Relaxed structures: amorphous Si63H37 at 1.683 g/cm³

A learned potential made each cell by melting and quenching, and DFT then relaxed it at 0 K.

A cell of the glass, at a fixed density (H50Si85), relaxed in r2SCAN+rVV10:
135
Lattice="13.3981 0 0 0 13.3981 0 0 0 13.3981" pbc="T T T"
Si 2.946 0.989 0.136
H 13.173 5.232 0.217
H 4.558 7.364 0.322
Si 5.863 12.569 0.296
Si 8.064 1.936 0.568
H 9.667 6.768 0.855
Si 7.041 5.46 1.096
H 8.216 0.635 1.254
Si 9.826 3.336 1.253
Si 6.292 3.211 1.394
H 1.535 6.19 1.428
H 8.883 8.679 1.448
Si 1.848 12.751 1.447
Si 5.42 7.084 1.506
Si 10.158 11.597 1.639
H 8.953 12.476 1.618
Si 13.197 0.339 1.673
Si 4.084 2.421 1.663
Si 2.581 10.169 1.667
H 0.407 8.251 1.944
H 6.089 8.348 1.919
Si 4.695 11.274 1.937
Si 0.082 2.593 2.239
Si 9.227 9.636 2.529
Si 8.837 4.999 2.607
H 5.648 10.405 2.686
Si 1.28 5.601 2.776
H 13.207 5.367 2.904
Si 11.293 2.904 2.978
Si 3.087 4.153 3.003
Si 1.077 8.937 3.1
H 7.93 10.09 3.103
Si 11.681 12.698 3.146
Si 4.287 6.171 3.31
Si 3.252 12.46 3.383
Si 7.18 3.577 3.521
Si 4.226 1.162 3.653
H 11.339 4.156 3.797
Si 2.312 7.199 4.144
H 5.605 0.925 4.179
Si 10.42 8.538 4.235
Si 10.867 1.131 4.382
H 7.519 2.417 4.391
Si 9.846 6.276 4.457
Si 0.687 2.542 4.633
Si 5.948 5.241 4.643
Si 12.642 9.219 4.643
H 8.994 12.033 4.646
H 6.48 9.441 4.813
H 9.463 1.062 4.868
Si 2.998 2.716 4.91
Si 12.13 11.43 5.126
Si 7.698 6.525 5.424
H 2.393 10.231 5.581
Si 2.975 11.611 5.621
Si 9.855 11.62 5.793
H 5.26 4.688 5.85
Si 7.171 8.731 5.93
Si 12.596 1.17 5.981
H 4.422 11.458 5.973
Si 13.337 4.245 6.245
Si 11.642 5.91 6.222
Si 9.375 9.418 6.216
H 8.393 2.645 6.338
Si 1.892 7.142 6.447
Si 13.032 7.877 6.536
H 9.66 12.593 6.908
Si 12.971 12.526 7.03
H 2.766 8.136 7.131
Si 3.234 3.153 7.203
Si 1.809 5.037 7.485
Si 7.647 5.534 7.5
H 4.493 9.106 7.486
H 4.651 3.409 7.603
Si 1.889 12.584 7.553
Si 8.329 3.265 7.688
Si 12.504 2.659 7.757
Si 5.887 8.761 7.885
H 7.056 11.629 8.164
Si 9.993 8.766 8.386
H 7.371 2.468 8.508
Si 11.056 5.451 8.524
Si 2.521 1.28 8.578
Si 10.462 3.239 8.723
Si 12.35 8.622 8.699
H 2.703 9.756 8.728
Si 5.97 6.579 8.779
H 4.609 5.976 8.941
Si 9.152 6.655 8.853
H 5.48 0.423 9.094
Si 6.794 10.526 9.139
Si 2.067 10.965 9.328
Si 11.965 12.238 9.289
Si 0.546 2.094 9.613
Si 1.363 5.604 9.774
Si 12.655 6.57 9.788
Si 13.263 10.423 9.948
Si 4.477 1.08 9.986
H 3.468 8.097 10.039
Si 8.835 9.882 10.091
H 4.943 2.482 10.209
H 5.881 11.056 10.191
Si 7.516 6.596 10.527
H 9.076 12.947 10.471
Si 10.013 11.805 10.622
Si 12.416 0.699 10.661
Si 10.527 2.187 10.813
Si 2.841 7.047 10.883
H 7.454 0.869 10.954
H 7.715 3.227 11.229
Si 1.256 3.712 11.204
H 7.552 5.252 11.162
H 12.217 6.658 11.208
Si 3.183 11.312 11.404
H 2.696 3.38 11.456
H 3.918 6.253 11.536
H 4.145 10.172 11.49
Si 8.296 1.905 11.616
Si 8.27 8.365 11.82
H 2.049 7.721 11.959
Si 4.302 13.261 12.015
H 10.164 5.879 12.083
Si 12.913 10.462 12.322
H 7.353 9.017 12.8
H 12.672 9.09 12.848
Si 11.034 11.861 12.814
H 1.747 1.644 12.929
Si 11.317 2.878 12.908
Si 9.998 7.141 12.857
H 11.29 7.861 12.91
Si 12.059 0.574 13.016
H 6.566 11.404 13.022
Si 1.648 10.984 13.15
H 7.655 5.681 13.158
Si 0.023 3.784 13.34

A cell of the glass, at a fixed density (H50Si85), relaxed in r2SCAN+rVV10:
135
Lattice="13.3981 0 0 0 13.3981 0 0 0 13.3981" pbc="T T T"
Si 8.59 6.244 0.008
Si 6.012 11.35 0.546
H 1.984 3.467 0.611
Si 11.928 3.933 0.58
Si 2.13 4.947 0.67
H 10.969 7.404 0.665
Si 12.437 7.694 0.67
Si 4.493 5.494 0.84
Si 8.174 8.439 0.857
H 4.69 10.824 1
Si 8.605 0.583 1.097
Si 4.398 7.769 1.177
Si 8.146 2.866 1.334
Si 9.74 4.601 1.269
H 10.011 0.273 1.457
H 12.562 3.225 1.734
Si 11.178 11.124 1.741
Si 4.23 1.96 1.972
H 2.768 1.682 2.097
H 12.818 8.039 2.057
H 1.508 8.986 2.132
H 12.449 10.415 2.082
Si 7.073 12.591 2.249
Si 6.398 8.142 2.317
Si 9.358 9.789 2.417
H 3.341 11.726 2.437
H 11.194 12.376 2.539
Si 2.514 7.978 2.573
Si 4.877 4.119 2.663
H 9.853 5.127 2.663
Si 1.814 5.702 2.878
H 10.659 7.084 2.995
Si 5.388 0.421 3.321
Si 7.02 3.509 3.292
H 10.676 3.052 3.507
H 12.433 6.725 3.653
Si 8.161 11.272 3.826
Si 3.747 12.225 3.783
Si 13.096 5.422 3.867
Si 10.236 8.215 3.85
H 7.836 4.537 4.015
Si 6.772 6.856 4.064
H 13.299 9.044 4.325
Si 3.552 4.947 4.357
H 9.277 12.056 4.446
H 2.522 12.812 4.394
Si 11.354 3.95 4.483
Si 3.434 8.468 4.649
Si 6.51 1.825 4.826
H 2.589 2.007 4.989
Si 12.002 9.15 5.053
Si 4.497 10.453 5.113
H 11.695 10.602 5.23
Si 4.823 6.726 5.343
Si 8.737 7.189 5.288
H 9.691 0.982 5.393
H 11.988 3.046 5.499
H 2.278 8.439 5.597
Si 6.813 10.547 5.641
Si 3.165 3.153 5.754
Si 9.984 5.252 5.945
Si 8.462 1.529 6.036
Si 0.362 5.651 6.045
H 3.81 0.257 6.1
H 1.173 6.898 6.117
Si 5.243 2.669 6.595
Si 7.704 8.667 6.835
H 1.888 10.573 6.998
Si 8.734 3.606 7.077
Si 3.357 10.795 7.148
Si 1.61 4.071 7.152
Si 12.228 8.259 7.206
Si 11.82 5.944 7.294
Si 5.685 7.591 7.424
Si 6.388 12.097 7.401
Si 4.191 12.962 7.361
H 0.269 8.442 7.553
H 12.704 1.968 7.762
H 3.232 6.668 7.792
Si 7.734 0.464 7.972
Si 6.559 3.991 7.982
H 9.61 3.229 8.226
H 9.438 5.908 8.347
Si 0.274 2.82 8.52
Si 2.439 5.696 8.592
Si 4.483 9.289 8.559
H 8.889 0.081 8.838
Si 11.141 9.344 8.92
H 11.426 10.811 8.927
Si 8.86 8.845 8.969
Si 6.454 6.102 9.067
H 1.226 6.433 9.064
Si 6.357 1.994 9.179
Si 12.236 4.621 9.24
Si 4.112 0.915 9.266
H 1.206 13.385 9.317
Si 5.946 10.944 9.41
Si 8.716 6.573 9.474
H 10.892 3.821 9.579
H 3.567 8.681 9.568
Si 1.69 1.335 9.752
H 0.529 8.445 9.904
H 10.227 12.415 10.206
H 4.175 3.677 10.284
Si 3.536 5.004 10.52
Si 12.565 8.339 10.508
Si 7.864 10.249 10.596
Si 4.587 12.446 10.624
Si 7.971 2.178 11.063
Si 9.925 3.428 11.127
Si 12.207 6.082 11.108
Si 5.296 6.407 11.086
H 3.342 11.771 11.111
Si 9.458 11.826 11.34
Si 9.812 5.783 11.41
H 2.48 4.825 11.549
Si 0.669 1.959 11.787
H 3.872 9.341 11.773
H 1.149 3.36 11.88
Si 8.146 0.161 12.219
H 3.83 2.131 12.2
Si 11.731 2.361 12.224
Si 4.894 8.412 12.33
Si 12.702 9.445 12.541
H 12.202 12.429 12.459
Si 5.83 13.104 12.456
Si 6.928 9.57 12.647
H 0.684 10.004 12.697
H 11.12 1.111 12.763
Si 6.804 3.14 12.826
Si 6.401 5.381 12.838
Si 11.277 11.303 12.806
H 1.079 1.238 13.031
Si 4.929 1.763 13.149
Si 13.331 5.685 13.211

A cell of the glass, at a fixed density (H50Si85), relaxed in r2SCAN+rVV10:
135
Lattice="13.3981 0 0 0 13.3981 0 0 0 13.3981" pbc="T T T"
Si 6.349 6.307 0.12
Si 8.347 11.396 0.178
Si 0.827 8.237 0.504
H 13.173 2.069 0.822
Si 7.002 13.097 0.884
H 2.106 7.77 1.131
H 1.436 13.354 1.213
Si 11.842 1.655 1.356
Si 8.373 1.404 1.52
Si 6.592 2.916 1.479
H 11.577 5.36 1.482
Si 10.463 8.663 1.451
H 5.312 2.146 1.576
H 3.938 10.002 1.595
Si 0.695 12.122 1.632
Si 10.071 10.995 1.697
Si 11.842 12.716 1.859
Si 10.26 4.904 2.043
Si 5.383 9.958 1.966
Si 12.643 8.21 2.226
Si 6.904 6.522 2.317
Si 9.183 6.98 2.643
Si 5.953 12.121 2.724
H 12.65 6.835 2.823
H 0.884 3.639 2.886
H 4.736 12.879 3.133
Si 10.995 2.938 3.205
Si 6.653 4.407 3.311
Si 5.537 8.063 3.359
H 4.162 7.493 3.491
Si 9.38 1.303 3.667
Si 1.273 11.482 3.815
H 2.891 4.486 3.912
H 2.727 11.134 3.859
H 5.302 4.378 3.963
Si 9.61 11.189 3.985
Si 11.007 13.036 4.016
H 3.56 1.123 4.07
Si 0.235 9.372 4.052
Si 1.642 3.708 4.168
H 1.415 8.454 4.176
Si 7.479 12.022 4.496
Si 2.438 1.584 4.942
Si 8.875 7.399 4.915
Si 8.157 4.685 5.142
H 4.275 11.731 5.196
Si 11.915 2.975 5.357
Si 6.683 8.254 5.371
Si 10.103 9.42 5.398
Si 1.013 13.161 5.529
Si 8.201 0.593 5.635
Si 12.226 0.604 5.784
Si 0.234 4.509 5.894
H 5.419 1.758 5.955
Si 12.346 9.079 5.996
H 3.462 8.062 6.142
Si 6.862 10.446 6.077
H 3.852 5.29 6.152
Si 10.025 3.889 6.371
Si 10.224 6.233 6.387
Si 12.514 6.663 6.497
H 1.278 8.91 6.498
Si 4.907 11.599 6.538
Si 6.648 1.973 6.77
H 5.307 12.972 6.949
Si 6.878 4.317 7.025
Si 3.025 2.139 7.109
Si 8.933 10.405 7.14
Si 2.584 8.698 7.167
H 4.202 3.012 7.318
Si 4.838 5.411 7.261
Si 5.79 7.51 7.398
Si 9.202 12.71 7.421
Si 12.681 10.777 7.734
Si 1.296 12.052 7.69
Si 1.23 3.455 7.762
Si 11.486 12.9 7.762
Si 3.254 10.794 7.902
H 3.196 0.93 7.96
H 5.021 8.617 8.042
H 6.964 7.336 8.296
H 4.219 5.004 8.543
H 1.836 4.507 8.627
Si 9.581 6.837 8.563
Si 9.858 3.491 8.712
Si 11.956 6.394 8.773
H 9.595 2.039 8.89
H 6.705 11.484 8.872
Si 6.448 1.236 9.022
Si 8.091 4.949 8.981
H 2.462 6.105 9.079
Si 9.013 9.085 9.084
Si 7.598 12.657 9.117
Si 2.207 7.559 9.158
H 3.734 10.729 9.311
Si 13.332 2.592 9.465
H 5.066 1.206 9.572
H 7.62 9.182 9.591
Si 11.848 4.29 9.744
Si 12.256 0.541 9.761
H 7.271 2.177 9.828
Si 0.973 12.927 9.902
Si 0.025 7.742 9.976
Si 12.561 9.886 9.963
H 5.474 3.623 10.129
H 3.144 8.104 10.182
H 2.036 0.486 10.325
H 9.301 0.96 10.468
H 8.319 12.149 10.518
H 0.868 2.659 10.634
H 2.048 10.121 10.631
Si 6.452 4.599 10.678
H 9.589 5.826 10.787
H 5.677 5.875 10.76
Si 10.408 9.734 10.887
H 7.191 7.852 10.98
Si 0.892 10.942 11.108
Si 10.425 0.551 11.367
Si 9.565 11.772 11.659
Si 12.343 5.036 11.943
H 1.909 6.198 11.868
Si 0.532 6.762 12.041
Si 10.251 5.935 12.124
H 5.691 10.619 12.338
Si 7.494 7.98 12.43
Si 9.851 8.155 12.634
H 12.537 3.924 12.917
Si 7.028 4.187 12.948
H 6.061 0.111 13.196
Si 10.078 1.977 13.292
H 4.891 6.53 13.256
Si 6.58 9.906 13.314
Si 9.315 4.226 13.368
Si 1.276 10.522 13.389
H 2.767 10.616 13.355

A cell of the glass, at a fixed density (H50Si85), relaxed in r2SCAN+rVV10:
135
Lattice="13.3981 0 0 0 13.3981 0 0 0 13.3981" pbc="T T T"
Si 3.227 10.659 0.017
Si 11.639 2.837 0.07
Si 9.349 2.319 0.341
Si 2.455 3.835 0.42
Si 4.584 4.842 0.62
H 7.22 11.446 0.606
H 12.454 5.829 0.723
Si 4.762 7.233 0.654
Si 2.756 8.435 0.694
Si 10.679 11.909 0.783
H 6.332 13.059 1.06
Si 5.702 0.998 1.208
H 9.504 8.073 1.414
H 1.581 4.297 1.545
H 9.59 11.405 1.669
Si 0.693 11.556 1.733
Si 3.471 0.545 1.873
H 13.335 7.769 1.912
Si 12.613 1.888 1.974
H 0.683 2.1 1.999
H 0.116 10.199 1.994
Si 8.661 4.893 2.196
Si 12.272 12.943 2.216
H 9.94 5.655 2.327
Si 3.027 11.629 2.262
Si 1.311 7.902 2.477
Si 8.804 2.597 2.615
H 8.188 12.847 2.618
H 6.75 8.864 2.739
Si 5.315 4.175 2.758
H 1.769 6.524 2.835
Si 5.884 7.649 2.755
H 6.43 11.208 2.931
Si 6.552 2.115 3.062
H 12.064 2.53 3.2
Si 6.904 5.691 3.519
Si 7.342 12.157 3.626
H 11.797 12.716 3.616
H 9.697 2.041 3.68
Si 2.843 1.643 3.882
H 5.001 8.001 4.104
H 1.397 1.446 4.196
Si 3.572 3.848 4.251
Si 1.342 9.232 4.389
H 0.165 10.146 4.435
H 11.35 4.356 4.533
H 1.972 4.806 4.513
Si 3.314 10.507 4.451
H 8.254 11.391 4.512
Si 6.297 0.479 4.824
H 11.431 6.75 4.877
H 12.846 2.34 5.349
Si 11.916 5.434 5.39
Si 4.087 0.571 5.527
H 7.836 3.555 5.474
Si 4.858 8.986 5.501
Si 0.876 5.439 5.568
Si 6.948 4.741 5.681
H 7.986 9.669 5.792
H 1.451 12.505 5.84
H 11.723 0.287 5.979
Si 1.353 7.685 6.108
Si 2.868 12.093 6.124
Si 4.758 4.062 6.25
Si 12.289 1.568 6.493
Si 6.846 9.503 6.739
H 7.564 5.558 6.754
H 8.653 0.092 7.012
Si 7.161 0.191 7.028
Si 3.521 7.736 6.979
Si 4.29 2.039 7.335
Si 1.585 4.709 7.669
Si 11.357 5.066 7.668
H 12.071 8.597 7.708
H 13.323 11.469 7.714
H 9.35 2.602 7.753
Si 3.766 5.546 7.758
H 8.523 6.949 7.768
Si 10.826 2.773 7.881
Si 0.018 8.016 7.994
H 10.179 5.893 8.062
Si 6.61 11.456 8.088
H 6.987 3.103 8.248
Si 0.334 1.19 8.326
Si 2.23 2.577 8.341
Si 7.598 7.937 8.38
H 9.753 11.832 8.438
Si 6.333 1.783 8.544
Si 2.937 12.069 8.504
H 3.4 0.08 8.719
Si 0.608 12.292 8.755
Si 13.257 5.828 8.867
H 0.77 8.961 8.866
Si 4.093 8.603 9.069
Si 8.648 11.377 9.335
Si 4.669 10.83 9.489
Si 12.102 2.14 9.765
Si 5.868 7.219 9.761
H 10.254 8.645 9.928
Si 8.843 9.145 9.973
H 12.603 3.5 10.148
Si 4.446 5.318 10.093
H 13.352 11.999 10.054
Si 3.224 3.173 10.39
H 13.05 9.854 10.468
H 8.413 2.302 10.603
Si 7.229 1.371 10.728
H 1.291 0.512 10.781
H 9.732 6.132 10.913
Si 3.4 7.381 10.928
Si 0.065 5.741 11.24
Si 8.268 12.734 11.203
Si 3.875 1.17 11.487
H 10.598 10.485 11.544
Si 1.525 4.019 11.711
H 0.545 2.885 11.781
Si 1.226 7.701 11.823
Si 5.013 10.502 11.849
Si 11.922 1.132 11.883
Si 13.353 9.711 11.917
Si 5.659 8.185 11.962
Si 7.911 9.017 12.145
Si 0.768 0.356 12.178
Si 6.037 4.353 12.268
Si 5.801 2.04 12.445
Si 9.825 5.988 12.402
Si 7.145 11.19 12.543
Si 9.903 0.175 12.67
Si 11.179 9.967 12.829
Si 1.127 11.524 12.826
Si 11.921 5.119 12.916
Si 8.22 4.474 13.273
H 1.589 7.357 13.345
Si 9.702 8.166 13.335
Si 2.487 1.484 13.37

A cell of the glass, at a fixed density (H50Si85), relaxed in r2SCAN+rVV10:
135
Lattice="13.3981 0 0 0 13.3981 0 0 0 13.3981" pbc="T T T"
Si 9.192 6.261 0.098
H 12.114 8.501 0.307
Si 12.446 2.479 0.655
Si 7.205 5.096 0.671
H 2.661 0.765 0.893
Si 10.581 11.273 0.961
Si 1.537 13.182 0.986
H 2.311 8.878 1.116
H 12.223 3.836 1.248
Si 6.863 2.844 1.315
H 6.409 12.421 1.384
Si 8.934 1.772 1.465
H 5.999 9.068 1.47
H 8.661 0.319 1.682
H 6.554 5.905 1.744
H 4.496 7.026 1.678
H 2.027 11.993 1.747
H 1.206 6.427 1.85
Si 13.168 0.84 2.09
Si 10.269 7.082 2.052
H 3.96 3.033 2.341
Si 10.72 9.358 2.285
H 1.715 3.208 2.423
H 9.751 2.209 2.631
Si 11.467 12.725 2.611
H 12.141 9.452 2.718
Si 5.222 3.122 3.143
Si 4.066 6.953 3.097
Si 1.853 6.268 3.198
H 12.295 11.699 3.337
H 0.262 1.403 3.374
H 11.803 3.038 3.536
H 9.872 9.742 3.454
H 7.633 3.745 3.551
H 7.383 7.616 3.621
Si 1.491 3.997 3.67
H 9.964 4.067 3.748
Si 8.685 6.9 3.734
Si 11.798 6.333 3.827
H 4.282 8.273 3.757
H 0.388 8.892 4.083
Si 12.596 4.123 4.177
Si 8.657 4.621 4.177
Si 5.105 5.258 4.285
Si 0.342 7.47 4.515
Si 10.191 13.067 4.537
H 0.811 0.06 4.725
H 4.261 0.382 4.702
H 6.475 5.64 4.7
H 7.896 10.514 4.679
H 9.933 11.605 4.688
H 6.962 0.134 4.937
Si 4.582 1.802 5.032
H 11.625 10.13 5.062
H 0.598 10.728 5.168
Si 10.277 7.214 5.413
Si 2.671 3.137 5.574
Si 8.249 0.297 5.679
H 6.606 7.508 5.962
Si 10.694 9.433 5.988
Si 8.47 10.162 6.015
Si 0.436 0.042 6.167
Si 3.884 5.026 6.317
Si 11.522 0.141 6.372
H 2.603 11.079 6.409
Si 12.573 3.7 6.472
Si 8.512 4.487 6.477
Si 1.119 11.178 6.492
H 7.215 5.145 6.843
Si 0.444 7.392 6.919
Si 5.845 2.04 7.038
Si 1.004 2.202 6.994
Si 8.29 2.239 7.036
Si 7.195 8.446 6.962
Si 10.876 2.276 7.176
H 3.298 13.289 7.161
Si 10.024 6.023 7.414
Si 8.451 12.074 7.398
H 5.517 11.528 7.526
Si 2.527 6.481 7.606
H 6.047 9.104 7.633
H 3.862 9.291 7.59
Si 12.361 5.67 7.729
Si 5.128 4.021 8.041
Si 0.32 9.587 8.064
Si 11.4 10.012 8.148
Si 10.722 12.243 8.125
Si 3.324 0.095 8.639
Si 8.528 7.425 8.581
Si 6.454 11.94 8.626
H 2.19 5.514 8.704
Si 3.537 8.309 8.669
H 3.997 3.498 8.876
Si 5.547 0.703 8.986
H 12.761 5.252 9.105
Si 1.68 1.653 9.18
H 3.008 12.156 9.234
Si 8.327 2.569 9.384
Si 10.605 2.412 9.501
Si 9.886 9.01 9.619
Si 6.763 4.363 9.73
Si 11.317 0.24 9.908
H 2.293 2.808 9.889
H 12.236 7.198 9.876
Si 1.825 9.341 9.914
Si 5.309 8.085 10.175
Si 6.338 10.289 10.345
Si 7.227 6.631 10.385
Si 0.156 0.706 10.73
Si 6.443 2.14 10.673
Si 11.126 7.49 10.835
Si 8.501 9.915 11.27
Si 11.194 3.554 11.425
Si 9.93 5.541 11.409
H 0.695 6.575 11.448
Si 0.843 8.054 11.616
H 1.15 3.614 11.757
Si 2.685 10.772 11.76
Si 13.348 2.752 11.952
Si 10.542 13.051 11.968
Si 5.186 10.984 12.237
Si 4.356 7.702 12.332
Si 12.212 8.961 12.282
Si 0.918 12.36 12.272
Si 7.88 7.935 12.389
H 4.29 6.232 12.588
Si 12.151 11.338 12.59
Si 8.799 11.731 12.795
H 4.55 1.483 12.935
Si 6.05 1.477 12.914
H 6.349 5.252 12.858
Si 10.447 1.837 13.016
Si 2.452 8.818 13.027
Si 6.582 12.582 13.302
Si 5.962 8.964 13.378

A cell of the glass, at a fixed density (H50Si86), relaxed in r2SCAN+rVV10:
136
Lattice="13.4494 0 0 0 13.4494 0 0 0 13.4494" pbc="T T T"
Si 1.285 3.219 0.08
H 9.957 6.967 0.105
Si 13.011 12.467 0.245
Si 6.199 1.423 0.409
Si 11.804 10.447 0.438
Si 7.873 10.74 0.383
Si 4.956 4.353 0.466
Si 2.032 9.768 0.523
Si 2.366 1.28 0.773
H 11.701 3.133 0.771
Si 3.615 6.305 0.778
Si 4.312 9.775 1.107
Si 8.448 1.239 1.329
Si 5.71 11.599 1.313
Si 8.645 3.552 1.521
Si 1.633 5.148 1.464
Si 4.299 2.369 1.585
H 0.381 5.936 1.579
H 13.104 7.819 1.568
Si 0.021 9.255 1.653
Si 9.815 10.298 1.683
Si 0.816 13.413 1.975
Si 7.831 6.446 2.221
H 9.734 8.89 2.196
Si 6.624 4.414 2.42
Si 4.338 7.859 2.408
H 11.075 1.16 2.596
H 1.518 12.325 2.742
H 0.038 0.769 2.952
H 1.67 4.613 2.989
Si 9.836 0.466 3.068
Si 9.475 5.082 3.138
H 13.339 9.747 3.056
H 10.913 5.429 3.348
Si 2.263 7.797 3.438
Si 10.48 11.691 3.432
H 11.975 11.718 3.395
H 7.131 1.697 3.507
Si 4.53 3.768 3.494
Si 5.379 12.473 3.548
Si 6.261 7.442 3.622
H 8.004 10.901 3.585
Si 2.869 5.526 3.925
H 9.48 1.079 4.375
H 0.969 2.261 4.435
H 5.872 6.246 4.444
Si 6.328 0.989 4.535
Si 7.948 4.127 4.576
Si 6.93 11.089 4.609
H 3.279 0.836 4.789
H 10.086 11.22 4.786
H 8.447 2.76 4.896
H 12.616 7.396 5.077
Si 1.805 11.703 5.212
Si 3.729 12.91 5.197
Si 2.322 9.449 5.259
Si 6.401 8.955 5.37
Si 4.997 2.745 5.57
H 12.359 13.089 5.601
Si 0.989 1.939 5.894
Si 7.286 12.895 5.998
H 11.663 9.367 6.087
Si 2.289 5.175 6.199
H 0.796 5.211 6.329
Si 0.254 13.153 6.252
Si 12.403 8.1 6.377
H 7.432 8.488 6.351
H 10.095 2.208 6.486
H 13.336 2.733 6.525
Si 6.553 4.302 6.451
Si 4.321 9.017 6.458
Si 2.947 2.924 6.811
H 5.888 5.608 6.75
H 10.31 12.729 6.755
H 9.738 6.573 7.092
Si 1.064 8.785 7.125
Si 5.266 12.874 7.191
Si 2.904 7.246 7.306
Si 9.024 13.029 7.467
Si 11.066 6.753 7.746
H 9.354 10.043 7.745
Si 9.37 1.895 7.755
H 11.687 5.413 7.933
Si 4.856 10.716 8.032
Si 7.754 3.53 8.305
Si 0.078 12.711 8.598
Si 8.832 11.025 8.75
H 8.616 4.668 8.77
Si 1.034 10.546 8.775
H 1.244 0.068 9.132
H 10.861 7.383 9.079
Si 2.709 2.6 9.163
H 1.227 2.765 9.327
H 5.114 4.617 9.362
Si 5.663 0.502 9.466
H 11.87 2.95 9.49
Si 6.646 10.44 9.514
Si 10.742 1.974 9.601
Si 2.896 6.763 9.564
Si 3.198 10.913 9.632
H 1.427 6.718 9.843
Si 3.768 4.588 10.008
H 6.526 7.275 9.99
Si 3.409 0.439 10.109
Si 11.704 13.325 10.14
Si 6.887 2.46 10.203
H 13.347 4.777 10.588
Si 10.234 11.474 10.57
Si 6.116 8.513 10.734
Si 3.74 8.65 10.784
Si 0.351 10.067 10.916
H 10.971 5.089 10.959
Si 6.485 12.318 10.955
H 0.901 8.719 11.232
Si 9.094 2.474 11.257
H 11.137 8.467 11.422
H 4.002 4.5 11.481
Si 12.273 4.813 11.616
H 8.847 9.014 11.559
Si 11.596 9.874 11.618
Si 8.568 12.23 12.056
H 1.423 7.035 12.242
H 1.994 3.654 12.283
Si 11.916 0.633 12.407
Si 6.389 3.328 12.379
Si 2.956 13.332 12.374
Si 7.69 8.713 12.473
Si 1.387 11.523 12.513
H 12.574 5.937 12.554
Si 8.489 4.322 12.742
Si 2.597 7.839 12.707
Si 9.557 0.759 12.791
Si 5.217 12.906 12.882
Si 12.478 2.895 12.961
H 4.831 9.381 13.198
Si 8.489 6.682 13.408
